Relaxed point defects in Mg2ZnS3 (Cc)

Each is one defect in a periodic cell, named by the atoms that it adds and removes. Nearby atoms may have rearranged, and its site needn't be the most stable one. Unless it was free, the lattice is the bulk crystal's, which may come from another functional.

S in place of one Zn atom (Mg16S25Zn7, charge +4), loosely relaxed in r2SCAN:
48
Lattice="-5.6666 5.9173 6.4257 -5.6666 -5.9173 6.4257 7.9747 5.9173 6.4317" pbc="T T T"
Mg -1.029 -0.992 3.175
Mg -1.048 3.082 3.379
S -2.231 1.021 3.901
S 1.22 2.859 4.019
Mg -5.556 -5.087 6.34
Mg -2.207 1.146 6.317
Mg -5.558 3.017 6.344
Zn 4.587 4.922 6.395
Mg 1.155 2.882 6.468
Zn -2.221 4.938 6.513
S -3.7 -0.986 7.103
S -3.352 3.025 7.233
S 3.487 3.029 7.228
S 0.015 4.911 7.208
S 6.784 4.889 7.18
S -0.019 0.882 7.283
Zn 3.654 7.246 9.514
Zn -0.014 0.935 9.617
Mg 3.52 2.804 9.61
Mg -0.19 4.914 9.593
Mg -3.384 3.006 9.661
Zn -3.372 6.858 9.654
Mg -3.407 -1.001 9.859
Zn -6.765 0.918 10.115
S 2.194 1.001 10.407
S -7.858 2.904 10.373
S -1.07 2.854 10.405
S -1.149 6.94 10.385
S 2.3 8.813 10.396
S -1.095 -0.924 10.486
S -4.547 1.012 10.462
S -4.461 5.002 10.514
S -7.976 -0.932 10.555
S 2.355 4.988 10.791
Mg -7.897 2.793 12.785
Mg -1.27 2.961 12.765
S 2.306 4.944 12.814
Zn -4.541 4.956 12.846
Mg -1.306 6.877 12.75
Mg -4.514 1.024 12.922
S -5.67 3.063 13.608
S 1.356 3.236 13.559
S 1.357 6.553 13.602
S -9.031 0.908 13.73
S -2.171 0.902 13.71
S -2.317 4.915 13.651
Mg -5.673 3.012 16.023
Mg -2.289 4.951 16.064

S in place of one Zn atom (Mg16S25Zn7, charge +2), loosely relaxed in r2SCAN:
48
Lattice="-5.6666 5.9173 6.4257 -5.6666 -5.9173 6.4257 7.9747 5.9173 6.4317" pbc="T T T"
Mg -1.087 -0.989 3.204
Mg -1.115 3.01 3.396
S -2.308 0.983 3.97
S 1.195 2.868 4.017
Mg -5.615 -4.986 6.383
Mg -2.24 1.055 6.396
Mg -5.596 2.971 6.366
Zn 4.592 4.956 6.403
S -5.691 -0.953 6.526
Mg 1.19 2.895 6.455
Zn -2.25 4.951 6.468
S -0.016 4.911 7.129
S -3.356 3.027 7.224
S 3.539 3.003 7.161
S 6.804 4.903 7.194
S -3.498 -0.989 7.288
S 0.014 0.91 7.293
Mg -0.016 4.923 9.541
Zn 0.019 0.974 9.643
Mg 3.457 2.949 9.579
Zn 3.473 6.923 9.585
Mg -3.372 3.015 9.656
Zn -3.376 6.871 9.657
Mg -3.382 -0.999 9.807
Zn -6.773 0.933 9.963
S 2.322 5.009 10.25
S -4.546 1.017 10.448
S 2.234 1.022 10.416
S -7.893 2.896 10.397
S -1.06 2.904 10.399
S -1.146 6.903 10.366
S 2.328 8.788 10.4
S -7.971 -0.927 10.531
S -1.066 -0.915 10.485
S -4.485 5.004 10.506
Mg -7.912 2.861 12.829
Mg -1.179 2.98 12.79
Mg -1.194 6.852 12.757
Mg -4.489 1.012 12.896
Zn -4.537 4.96 12.852
S -5.64 3.046 13.62
S -2.314 4.924 13.641
S -9.045 0.919 13.725
S -2.149 0.943 13.674
S 1.243 3.151 13.707
S 1.268 6.656 13.77
Mg -5.645 2.993 16.049
Mg -2.287 4.938 16.069

S in place of one Zn atom (Mg16S25Zn7, charge +3, atomic moments summing to 0.7 μB), loosely relaxed in r2SCAN:
48
Lattice="-5.6666 5.9173 6.4257 -5.6666 -5.9173 6.4257 7.9747 5.9173 6.4317" pbc="T T T"
Mg -1.067 -0.994 3.201
S -2.23 1.045 3.914
S 1.207 2.898 3.998
Mg -5.601 -5.035 6.375
Mg -2.15 1.111 6.36
Mg 1.184 2.924 6.441
Mg -5.575 2.957 6.36
Zn 4.616 4.913 6.415
Zn -2.264 4.943 6.499
S -3.351 3.012 7.216
S -0.02 4.907 7.193
S 6.809 4.868 7.202
S -3.105 -0.958 7.292
S 0.073 0.919 7.295
S 3.496 3.036 7.253
Zn 3.653 7.23 9.519
Zn -0.003 0.946 9.628
Mg -3.427 2.994 9.642
Mg -0.202 4.914 9.589
Zn -3.411 6.877 9.641
Mg -6.72 -2.824 9.713
Mg 3.476 2.867 9.656
Mg -3.349 -0.99 9.754
Zn -6.793 0.937 10.161
S 2.2 1.004 10.427
S -1.118 2.85 10.386
S -7.885 2.912 10.42
S -1.189 6.946 10.372
S 2.311 8.81 10.401
S -7.978 -0.94 10.545
S -1.057 -0.927 10.516
S -4.565 0.988 10.451
S -4.483 5.002 10.507
S 2.187 4.957 10.703
Mg -1.311 6.881 12.749
Mg -1.275 2.936 12.759
S 2.188 4.926 12.76
Zn -4.529 4.956 12.846
Mg -4.489 0.977 12.903
Mg -7.848 2.857 12.86
S 1.181 3.162 13.516
S 1.207 6.555 13.506
S -5.573 3.023 13.616
S -2.318 4.905 13.646
S -9.041 0.931 13.719
S -2.171 0.881 13.721
Mg -5.663 3.002 16.028
Mg -2.291 4.962 16.065

S in place of one Zn atom (Mg16S25Zn7, charge +1, atomic moments summing to 0.6 μB), loosely relaxed in r2SCAN:
48
Lattice="-5.6666 5.9173 6.4257 -5.6666 -5.9173 6.4257 7.9747 5.9173 6.4317" pbc="T T T"
Mg -1.097 -0.983 3.218
Mg -1.115 3.023 3.407
S -2.294 1 3.966
S 1.214 2.892 3.987
Mg -5.628 -4.93 6.4
Mg -2.198 1.001 6.409
Mg -5.632 2.924 6.391
Mg 1.203 2.942 6.425
Zn 4.625 4.965 6.403
Zn -2.284 4.939 6.476
S -5.92 -0.946 6.78
S -0.045 4.909 7.135
S -3.194 -1.023 7.246
S -3.367 2.993 7.205
S 3.528 3.038 7.164
S 6.835 4.918 7.204
S 0.082 0.951 7.282
Mg -3.307 -1.009 9.648
Zn 0.035 0.98 9.634
Mg -3.389 2.987 9.632
Mg 3.472 2.985 9.597
Mg 0.037 4.924 9.557
Zn -3.379 6.869 9.646
Zn 3.468 6.895 9.602
Zn -6.781 0.937 9.876
S 2.344 5.004 10.265
S -4.539 0.965 10.396
S 2.248 1.041 10.429
S -7.87 2.891 10.401
S -1.073 2.908 10.38
S -1.146 6.9 10.357
S 2.334 8.783 10.419
S -7.972 -0.918 10.548
S -1.024 -0.918 10.493
S -4.482 4.993 10.501
Mg -1.262 6.879 12.747
Mg -4.467 0.951 12.839
Mg -7.844 2.876 12.84
Mg -1.255 2.976 12.768
Zn -4.547 4.954 12.857
S -5.551 2.986 13.607
S -9.045 0.93 13.717
S -2.154 0.928 13.668
S -2.335 4.933 13.654
S 1.069 3.152 13.75
S 1.041 6.734 13.835
Mg -5.626 2.984 16.033
Mg -2.286 4.937 16.091

Mg in place of one S atom (Mg17S23Zn8, charge +2), loosely relaxed in r2SCAN:
48
Lattice="-5.6666 5.9173 6.4257 -5.6666 -5.9173 6.4257 7.9747 5.9173 6.4317" pbc="T T T"
Mg -1.119 2.954 3.223
Mg -1.237 -1.035 3.345
S -2.327 1.001 4.021
S 1.187 2.923 4.023
Zn -2.084 5.034 6.294
Zn -5.614 -0.948 6.426
Mg -2.3 0.936 6.44
Zn 4.543 4.984 6.401
Mg 1.198 2.942 6.469
S -3.416 -1.099 7.208
S 0.006 0.937 7.233
S -3.355 3.113 7.228
S 3.533 3.062 7.193
S 0.007 4.942 7.214
S 6.954 4.967 7.267
Mg -4.243 5.386 7.9
Mg -3.332 -0.992 9.638
Zn -6.744 0.96 9.628
Zn 0.019 0.968 9.577
Mg 3.471 3.028 9.621
Zn 3.445 6.873 9.649
Mg -3.31 2.883 9.705
Mg 0.061 4.908 9.653
Zn -3.275 6.99 10.013
S 2.261 1.006 10.259
S -7.886 -0.92 10.44
S -4.545 0.96 10.423
S -1.026 2.878 10.431
S -4.475 4.99 10.404
S -1.073 6.922 10.442
S 2.361 8.814 10.386
S -1.029 -0.911 10.5
S -7.91 2.802 10.483
S 2.347 5.001 10.506
Mg 1.936 1.139 12.578
Mg 2.302 8.779 12.787
Mg -4.454 0.993 12.857
Mg -8.004 2.713 12.926
Mg -1.126 2.973 12.861
Mg -1.066 6.909 12.892
Zn -4.575 4.93 12.95
S -5.661 2.981 13.605
S -2.339 4.943 13.579
S -2.159 0.935 13.721
S 1.181 3.099 13.654
S 1.229 6.833 13.72
Mg -5.597 3.01 16.041
Mg -2.211 4.911 16.019

Mg in place of one S atom (Mg17S23Zn8, charge +4), relaxed in r2SCAN:
48
Lattice="-5.6666 5.9173 6.4257 -5.6666 -5.9173 6.4257 7.9747 5.9173 6.4317" pbc="T T T"
Mg -1.146 -0.894 3.099
S -2.283 1.06 3.984
S 1.05 3 4.083
Zn -1.961 4.453 5.961
Mg -2.041 -2.474 6.172
Zn -5.627 -0.882 6.405
Mg -2.336 1.056 6.406
Zn 4.544 5.019 6.396
Mg 1.12 3.022 6.539
S 3.459 3.093 7.098
S 6.785 4.98 7.132
S -0.024 0.97 7.16
S -3.461 -0.926 7.254
S -3.374 3.201 7.291
S -0.208 5.006 7.355
Mg -2.246 4.89 8.916
Mg -6.842 -2.937 9.459
Zn -0.013 0.997 9.478
Mg 3.541 3.031 9.526
Zn -6.802 0.964 9.562
Zn 3.513 6.978 9.578
Mg -3.322 -1.034 9.666
Mg -3.57 2.63 9.781
Mg 0.356 4.888 9.88
S 2.214 1.099 10.199
S -7.996 -0.921 10.3
S -7.812 2.919 10.305
S -1.173 2.989 10.311
S -1.221 6.855 10.292
S -4.433 4.947 10.373
S 2.305 8.805 10.375
S -1.057 -0.841 10.468
S -4.701 0.759 10.531
S 2.575 5.039 10.508
Zn -3.508 7.03 10.472
Mg 1.727 1.072 12.491
Mg -1.202 3.023 12.82
Mg 2.272 8.92 12.779
Mg -4.535 1.02 12.927
Zn -4.504 4.993 12.901
Mg -1.056 6.977 12.858
S 1.156 3.133 13.489
S -2.313 5.029 13.548
S -5.608 3.076 13.61
S -2.225 0.979 13.667
S 1.234 6.903 13.663
Mg -5.65 3.068 16.039
Mg -2.371 4.934 15.977

Mg in place of one S atom (Mg17S23Zn8, charge -2), relaxed in r2SCAN:
48
Lattice="-5.6666 5.9173 6.4257 -5.6666 -5.9173 6.4257 7.9747 5.9173 6.4317" pbc="T T T"
Zn 2.21 1.804 2.348
Mg -1.005 -0.959 3.145
S -2.285 0.987 3.979
S 1.079 2.942 4.188
Mg -2.2 1.031 6.437
Zn -5.637 -0.954 6.454
Mg -5.638 2.956 6.455
Zn 4.541 4.933 6.455
Mg -5.18 -5.055 6.65
Mg 1.009 3.025 6.579
S 6.765 4.948 7.147
S -3.42 -0.914 7.165
S 3.385 3.034 7.239
S 0.09 0.872 7.326
S -0.319 4.935 7.374
S -3.44 2.834 7.451
Mg -3.174 5.195 8.227
Mg -6.74 -2.961 9.589
Mg -3.403 -1.133 9.601
Zn -6.844 0.99 9.556
Zn 0.103 0.906 9.707
Mg 3.478 2.958 9.675
Zn 3.452 6.868 9.661
Mg -0.034 8.828 9.66
Mg 0.006 4.922 9.767
Mg -3.439 2.623 9.872
S -7.942 -0.97 10.193
S -7.841 2.977 10.339
S -1.261 6.878 10.393
S 2.318 8.779 10.435
S -1.107 -0.954 10.51
S -4.691 0.737 10.537
S 2.313 0.973 10.498
S -1.059 2.799 10.489
S -4.43 4.741 10.492
S 2.336 4.974 10.505
Zn -8.314 0.231 12.234
Zn -4.435 4.909 12.808
Mg -1.182 6.924 12.8
Mg -0.998 2.846 12.92
Mg -7.923 2.853 12.917
Mg -4.692 0.904 12.973
S 1.367 2.927 13.584
S -2.235 4.87 13.594
S 1.15 6.859 13.627
S -2.288 0.897 13.721
S -5.56 3.067 13.668
Mg -2.29 4.902 16.024

Mg in place of one S atom (Mg17S23Zn8, charge -4), loosely relaxed in r2SCAN:
48
Lattice="-5.6666 5.9173 6.4257 -5.6666 -5.9173 6.4257 7.9747 5.9173 6.4317" pbc="T T T"
Mg -0.826 -0.746 3.043
S -2.245 1.077 3.956
S 1.044 2.862 4.173
Mg -5.442 -4.799 6.319
Mg -2.247 -2.745 6.322
Mg -2.204 1.206 6.397
Mg -5.593 3.07 6.438
Zn -5.569 -0.912 6.503
Zn 4.529 4.95 6.523
Mg 1.224 2.891 6.552
S 6.8 5.07 7.066
S -3.379 -0.716 7.23
S 0.044 0.853 7.238
S 3.55 2.944 7.33
S -3.407 2.986 7.457
S 0.027 4.665 7.596
Zn -3.447 -4.168 8.207
Mg -2.464 5.218 8.231
Mg -6.778 -2.8 9.617
Mg -3.423 -1.25 9.619
Zn -0.117 0.831 9.589
Zn -6.789 1.01 9.574
Zn 3.505 6.855 9.606
Mg -0.023 8.747 9.59
Mg -3.551 2.678 9.878
Mg 3.672 2.809 9.873
Mg 0.274 4.724 9.944
S -7.595 3.15 10.205
S -7.998 -0.847 10.258
S 2.079 0.983 10.277
S -4.297 4.896 10.444
S 2.343 8.774 10.424
S -1.141 -1.072 10.528
S -1.149 2.742 10.509
S -0.977 6.701 10.45
S -4.685 0.709 10.585
S 2.575 4.907 10.597
Zn -8.602 0.697 12.508
Mg -5.923 0.809 12.774
Zn -4.408 4.92 12.751
Mg -1.043 6.876 12.825
Mg -1.14 2.818 12.948
S -5.537 3.121 13.618
S 1.2 3.093 13.589
S -2.237 4.908 13.621
S 1.258 6.932 13.644
S -2.294 0.866 13.742
Mg -2.31 4.941 16.057

Mg in place of one S atom (Mg17S23Zn8, charge +3, atomic moments summing to 0.3 μB), relaxed in r2SCAN:
48
Lattice="-5.6666 5.9173 6.4257 -5.6666 -5.9173 6.4257 7.9747 5.9173 6.4317" pbc="T T T"
Mg -1.264 -1.004 3.295
S -2.332 1.015 4.021
S 1.172 2.927 4.046
Zn -1.921 4.641 6.191
Mg -2.163 -2.825 6.362
Mg -2.298 0.956 6.432
Zn 4.485 4.97 6.383
Mg 1.218 2.953 6.494
S -3.454 -1.019 7.235
S 0.001 0.952 7.221
S -3.367 3.119 7.247
S 3.538 3.054 7.2
S 6.951 4.94 7.244
S 0.024 4.946 7.253
Mg -4.308 5.333 7.911
Mg -6.78 -2.975 9.612
Zn -6.714 0.955 9.644
Zn 0.039 0.958 9.552
Mg 3.454 3.029 9.627
Zn 3.444 6.867 9.642
Mg -3.324 -0.998 9.667
Mg -3.288 2.875 9.75
Mg 0.05 4.896 9.695
S 2.274 0.997 10.25
Zn -3.315 6.964 10.231
S -7.884 -0.93 10.428
S -4.536 0.957 10.44
S -7.9 2.82 10.428
S -4.499 4.978 10.395
S -1.095 6.917 10.443
S 2.358 8.8 10.374
S -1.019 -0.906 10.497
S -1.006 2.851 10.454
S 2.345 5.004 10.5
Mg 1.654 1.105 12.493
Zn 2.328 4.975 12.829
Mg 2.283 8.751 12.759
Mg -4.441 0.992 12.861
Mg -1.144 3.006 12.883
Mg -1.033 6.927 12.896
Zn -4.539 4.962 12.992
S -5.599 3.007 13.623
S 1.182 3.098 13.635
S -2.321 4.983 13.586
S -2.144 0.938 13.718
S 1.24 6.828 13.741
Mg -2.22 4.897 16.022
Mg -5.607 3.004 16.062

Mg in place of one S atom (Mg17S23Zn8, charge +1, atomic moments summing to 0.5 μB), relaxed in r2SCAN:
48
Lattice="-5.6666 5.9173 6.4257 -5.6666 -5.9173 6.4257 7.9747 5.9173 6.4317" pbc="T T T"
Mg -1.062 2.887 3.211
Mg -1.172 -1.104 3.404
S -2.312 0.949 4.017
S 1.175 2.993 4.122
Zn -2.151 5.133 6.178
Zn -5.609 -0.951 6.448
Zn 4.557 4.969 6.42
Mg -2.305 0.918 6.452
Mg 1.184 2.958 6.529
S -3.42 -1.116 7.232
S 0.005 0.925 7.242
S -3.351 3.055 7.243
S -0.045 4.954 7.216
S 3.536 3.072 7.254
S 6.982 4.937 7.298
Mg -4.132 5.401 7.887
Zn -3.235 7.27 9.54
Zn -6.77 0.97 9.633
Zn 0.014 0.963 9.576
Mg -3.366 -0.971 9.663
Mg -3.327 2.914 9.717
Mg 3.49 3.031 9.685
Mg 0.018 4.967 9.653
Zn 3.459 6.865 9.652
S -7.854 -0.988 10.316
S 2.267 0.991 10.256
S -4.561 0.993 10.44
S -1.019 2.885 10.426
S -4.44 5.031 10.391
S 2.382 8.814 10.397
S -1.032 -0.911 10.514
S 2.324 5.008 10.514
S -1.104 6.971 10.45
S -7.921 2.768 10.599
Mg 1.904 1.073 12.567
Mg 2.335 8.76 12.805
Mg -4.482 0.992 12.875
Mg -1.117 2.977 12.857
Zn -4.574 4.934 12.861
Mg -1.102 6.924 12.871
Mg -8.083 2.536 13.129
S -5.67 2.996 13.614
S 1.201 3.053 13.632
S -2.343 4.936 13.567
S -2.159 0.933 13.718
S 1.204 6.834 13.716
Mg -5.581 3.006 16.046
Mg -2.193 4.901 16

Mg in place of one S atom (Mg17S23Zn8, charge -1, atomic moments summing to 0.3 μB), relaxed in r2SCAN:
48
Lattice="-5.6666 5.9173 6.4257 -5.6666 -5.9173 6.4257 7.9747 5.9173 6.4317" pbc="T T T"
Mg -1.085 -0.96 3.231
Mg -1.074 2.948 3.224
S -2.313 1.003 4.057
S 1.162 2.873 4.11
Mg -5.591 3.034 6.44
Zn -5.628 -0.984 6.493
Mg -2.247 0.96 6.515
Mg 1.08 2.945 6.53
Zn 4.569 4.947 6.504
Mg -5.239 -5.006 6.772
S 3.431 3.021 7.247
S 6.794 4.973 7.235
S -3.419 -1.04 7.26
S -0.163 4.923 7.338
S 0.05 0.883 7.376
S -3.375 2.912 7.401
Mg -2.66 5.27 7.377
Zn -3.545 6.906 9.312
Zn -6.704 1.02 9.477
Mg -3.392 -1.053 9.703
Zn 0.057 0.925 9.73
Mg 3.45 2.974 9.673
Zn 3.446 6.859 9.707
Mg -0.022 8.831 9.721
Mg -3.421 2.902 9.825
Mg 0.029 4.928 9.767
S -7.92 -0.898 10.061
S -7.849 2.905 10.351
S 2.319 8.785 10.434
S -4.605 0.902 10.518
S 2.321 0.958 10.495
S -1.051 2.84 10.498
S -1.232 6.877 10.457
S -1.084 -0.951 10.565
S -4.531 4.927 10.604
S 2.348 4.966 10.552
Zn -8.891 0.533 11.613
Mg -8.042 2.772 12.922
Mg -1.011 2.849 12.927
Zn -4.576 4.873 12.901
Mg -1.147 6.887 12.863
Mg -4.603 0.942 12.961
S 1.336 2.934 13.643
S -2.31 4.841 13.557
S 1.224 6.895 13.589
S -5.706 2.978 13.713
S -2.255 0.902 13.769
Mg -2.327 4.861 15.948

Mg in place of one S atom (Mg17S23Zn8, charge -3, atomic moments summing to 0.4 μB), loosely relaxed in r2SCAN:
48
Lattice="-5.6666 5.9173 6.4257 -5.6666 -5.9173 6.4257 7.9747 5.9173 6.4317" pbc="T T T"
Mg -0.886 -0.783 3.076
S -2.221 1.092 3.986
S 1.148 2.856 4.014
Mg -5.44 -4.691 6.276
Mg -2.41 -2.878 6.287
Mg -2.248 1.118 6.437
Mg 1.254 2.832 6.425
Zn -5.581 -0.879 6.532
Mg -5.581 3.095 6.459
Zn 4.586 5.034 6.476
S 6.851 5.127 7.076
S 0.037 0.863 7.222
S 3.589 2.977 7.155
S -3.396 -0.844 7.291
S -3.388 2.964 7.482
S 0.174 4.617 7.59
Mg -2.228 5.077 8.349
Zn -3.693 7.308 8.373
Mg -6.764 -2.8 9.592
Zn -0.057 0.914 9.566
Zn -6.861 1 9.569
Mg 3.612 2.945 9.613
Zn 3.547 6.911 9.599
Mg -3.407 -1.077 9.719
Mg 0.026 8.776 9.657
Mg -3.582 2.707 9.9
Mg 0.37 4.739 9.955
S -7.698 3.108 10.206
S -7.997 -0.869 10.313
S 2.158 1.078 10.251
S -0.974 6.685 10.386
S 2.368 8.808 10.441
S -1.085 -0.989 10.505
S -1.151 2.809 10.469
S -4.366 4.888 10.501
S -4.745 0.765 10.609
S 2.637 4.965 10.618
Zn -8.528 0.544 12.63
Mg -5.832 0.777 12.837
Zn -4.515 4.854 12.797
Mg -1.054 6.831 12.777
Mg -1.175 2.857 12.922
S 1.16 3.138 13.561
S -2.307 4.91 13.616
S 1.24 6.952 13.643
S -2.296 0.896 13.735
S -5.714 3.086 13.678
Mg -2.298 4.969 16.047

Zn in place of one S atom (Mg16S23Zn9, charge +4), relaxed in r2SCAN:
48
Lattice="-5.6666 5.9173 6.4257 -5.6666 -5.9173 6.4257 7.9747 5.9173 6.4317" pbc="T T T"
Mg -1.358 -0.935 3.266
S -2.348 1.078 4.037
S 1.181 2.933 4.055
Zn -1.806 4.564 6.117
Mg -2.056 -2.632 6.269
Zn 4.267 4.964 6.309
Mg -2.309 0.939 6.433
Mg 1.226 2.962 6.501
S -3.462 -1.006 7.238
S -0.021 0.98 7.23
S 3.531 3.038 7.217
S -3.32 3.169 7.228
S 0.053 4.968 7.253
Zn -4.65 4.78 8.121
Mg -6.757 -2.95 9.595
Zn -6.677 0.998 9.614
Zn 0.058 0.979 9.551
Zn 3.439 6.874 9.632
Mg -3.324 -0.995 9.661
Mg 3.448 3.023 9.65
Mg 0.076 4.909 9.694
Mg -3.205 2.869 9.793
S 2.286 0.987 10.263
Zn -3.33 6.956 10.324
S 2.356 8.817 10.31
S -7.844 -0.89 10.411
S -4.511 0.978 10.425
S -7.883 2.852 10.392
S -4.508 4.981 10.359
S -1.112 6.905 10.433
S -1.015 -0.895 10.482
S -0.945 2.865 10.488
S 2.365 5.015 10.491
Mg 1.487 1.073 12.448
Mg 2.3 8.698 12.663
Mg -4.421 1.01 12.842
Zn 2.326 4.958 12.811
Mg -1.118 3.046 12.913
Mg -0.999 6.951 12.882
Zn -4.523 4.979 13.244
S -5.58 3.005 13.64
S 1.215 3.079 13.631
S -2.292 5.021 13.595
S 1.285 10.811 13.635
S -2.126 0.964 13.71
S 1.268 6.826 13.719
Mg -2.182 4.915 16.036
Mg -5.631 2.988 16.078

Zn in place of one S atom (Mg16S23Zn9, charge -2), relaxed in r2SCAN:
48
Lattice="-5.6666 5.9173 6.4257 -5.6666 -5.9173 6.4257 7.9747 5.9173 6.4317" pbc="T T T"
Mg -1.008 -0.969 3.13
S -2.292 0.955 3.923
S 1.171 2.931 4.179
Mg -5.413 -4.614 6.207
Mg -2.654 -3.114 6.314
Zn -2.359 4.866 6.296
Mg -2.25 0.874 6.369
Mg -5.631 2.962 6.419
Zn -5.676 -0.934 6.455
Zn 4.688 4.982 6.474
Mg 1.207 2.898 6.568
S 6.967 5.087 7.114
S -3.484 -0.99 7.243
S -3.355 2.811 7.176
S 0.01 0.861 7.291
S 3.552 3.063 7.265
S -0.007 4.834 7.266
Zn -3.334 6.544 7.503
Mg -6.676 -3.019 9.554
Zn -0.024 0.93 9.625
Mg -3.393 3.03 9.592
Zn 3.441 6.863 9.642
Mg -3.407 -1.025 9.682
Zn -6.744 0.935 9.661
Mg 3.497 2.995 9.701
Mg -0.03 4.938 9.672
Mg -0.046 8.822 9.698
Zn -3.416 6.873 9.765
S 2.223 0.985 10.245
S -7.824 -1.037 10.322
S -7.803 2.927 10.311
S -1.098 2.86 10.424
S 2.312 8.783 10.407
S -1.09 -0.948 10.532
S -4.537 1.001 10.455
S 2.317 4.993 10.511
S -1.122 6.875 10.633
S -4.528 4.896 10.689
Mg -4.609 0.924 12.891
Mg -1.168 2.92 12.855
Zn -4.666 4.761 12.989
Mg -1.118 6.855 13.012
S 1.127 3.076 13.568
S -2.25 0.899 13.708
S -5.871 2.873 13.698
S -2.383 4.855 13.677
S 1.211 6.881 13.733
Mg -2.193 4.887 16.102

Zn in place of one S atom (Mg16S23Zn9, charge -4), relaxed in r2SCAN:
48
Lattice="-5.6666 5.9173 6.4257 -5.6666 -5.9173 6.4257 7.9747 5.9173 6.4317" pbc="T T T"
Mg -0.752 -0.991 2.933
S -2.211 0.859 3.812
S 1.214 2.932 4.077
Mg -2.183 0.501 6.244
Zn 4.252 4.931 6.402
Zn -2.146 4.954 6.398
Zn -5.673 -0.868 6.462
Mg 1.113 2.789 6.465
Mg -5.278 3.447 6.563
S -3.074 2.537 7.007
S 6.41 4.925 7.027
S -3.496 -1.321 7.164
S 0.176 4.873 7.192
S -0.004 0.802 7.341
S 3.381 2.948 7.299
Zn -3.92 5.859 7.564
Mg -3.367 3.499 9.232
Mg -6.669 -3.041 9.52
Mg -3.497 -0.93 9.576
Zn -6.698 1.044 9.627
Mg 0.018 5.024 9.605
Zn -3.322 6.829 9.586
Zn -0.098 1.034 9.653
Mg 3.512 3.025 9.744
Zn 3.488 6.957 9.661
Mg 0.057 8.917 9.812
S -7.682 -0.986 10.34
S 2.151 1.061 10.344
S -4.462 1.175 10.347
S -1.146 3.006 10.37
S -1.21 -0.89 10.462
S -7.829 2.903 10.478
S 2.345 5.064 10.493
S 2.419 8.891 10.514
S -1.058 6.936 10.639
S -4.475 4.954 10.898
Mg -4.611 1.049 12.775
Mg 2.154 0.988 12.815
Mg -1.22 3.012 12.81
Mg -1 6.905 13.032
Mg -8.359 2.125 13.109
Zn -4.564 4.748 13.147
S 1.074 3.12 13.524
S -2.336 1.018 13.701
S 1.338 7.027 13.701
S -5.816 2.881 13.826
S -2.277 4.943 13.825
Mg -2.094 5.02 16.281

Zn in place of one S atom (Mg16S23Zn9, charge -1, atomic moments summing to 0.4 μB), relaxed in r2SCAN:
48
Lattice="-5.6666 5.9173 6.4257 -5.6666 -5.9173 6.4257 7.9747 5.9173 6.4317" pbc="T T T"
Mg -1.015 2.83 3.112
Mg -1.061 -1.042 3.178
S -2.301 0.914 3.946
S 1.152 2.975 4.179
Zn -2.895 4.864 6.073
Mg -5.361 -5.198 6.257
Mg -2.276 -2.923 6.42
Zn -5.683 -1.041 6.447
Mg -2.239 0.906 6.387
Zn 4.565 4.944 6.466
Mg 0.989 3.084 6.585
S -3.475 -0.985 7.239
S -3.405 2.828 7.2
S 6.806 4.852 7.17
S 0.037 0.92 7.291
S 3.379 3.079 7.26
S -0.327 5.062 7.256
Zn -3.047 6.693 7.539
Zn 0.012 0.958 9.638
Mg -3.385 3.029 9.635
Mg -3.408 -0.984 9.68
Zn -6.77 0.906 9.691
Mg 3.437 2.995 9.682
Mg -0.059 4.995 9.677
Zn 3.436 6.848 9.651
Mg 0.004 8.907 9.698
Zn -3.299 7.039 9.819
S -7.865 -1.094 10.261
S 2.27 0.937 10.292
S -7.878 2.866 10.386
S -1.069 2.885 10.423
S 2.338 8.772 10.428
S -1.101 -0.906 10.525
S -4.563 1.02 10.466
S 2.286 4.985 10.508
S -4.488 5.01 10.57
S -1.076 6.967 10.656
Mg -4.606 0.99 12.905
Mg -0.995 2.841 12.858
Zn -4.497 4.925 12.889
Mg 2.284 8.728 12.866
Mg -1.147 6.92 13.035
S 1.383 2.8 13.532
S -2.253 4.824 13.592
S -2.252 0.905 13.718
S -5.634 3.06 13.695
S 1.176 6.753 13.769
Mg -2.22 4.845 15.999

Zn in place of one S atom (Mg16S23Zn9, charge -3, atomic moments summing to 0.4 μB), relaxed in r2SCAN:
48
Lattice="-5.6666 5.9173 6.4257 -5.6666 -5.9173 6.4257 7.9747 5.9173 6.4317" pbc="T T T"
Mg -0.941 -0.934 3.081
S -2.277 0.958 3.907
S 1.18 2.932 4.186
Zn -2.308 5.023 6.294
Mg -2.281 0.867 6.361
Mg -5.598 3.018 6.422
Zn -5.661 -0.939 6.451
Zn 4.543 4.914 6.476
Mg 1.193 2.865 6.573
S 6.775 5.009 7.082
S -3.468 -1.041 7.209
S -3.319 2.846 7.161
S -0.021 0.855 7.287
S 3.503 2.986 7.326
S 0.049 4.824 7.276
Zn -3.485 6.578 7.455
Mg -6.645 -3.033 9.519
Mg -3.426 -1.038 9.639
Zn -0.061 0.918 9.621
Zn -6.723 0.953 9.65
Mg -3.391 3.058 9.567
Zn 3.448 6.863 9.639
Mg -0.021 4.943 9.67
Zn -3.394 6.888 9.696
Mg -0.036 8.822 9.705
Mg 3.517 2.958 9.788
S -7.778 -1.029 10.301
S 2.17 0.974 10.262
S -7.756 2.948 10.313
S -4.511 1.008 10.437
S -1.107 2.869 10.423
S 2.333 8.791 10.41
S -1.136 -0.966 10.519
S 2.328 4.991 10.509
S -4.491 4.906 10.714
S -1.095 6.873 10.652
Mg 2.425 1.202 12.695
Mg -8.223 2.687 12.777
Mg -4.628 0.934 12.88
Mg -1.205 2.931 12.854
Zn -4.612 4.791 13.01
Mg -1.068 6.852 13.028
S 1.082 3.103 13.543
S -2.283 0.908 13.706
S -5.776 2.919 13.715
S -2.349 4.885 13.724
S 1.265 6.904 13.722
Mg -2.168 4.916 16.165
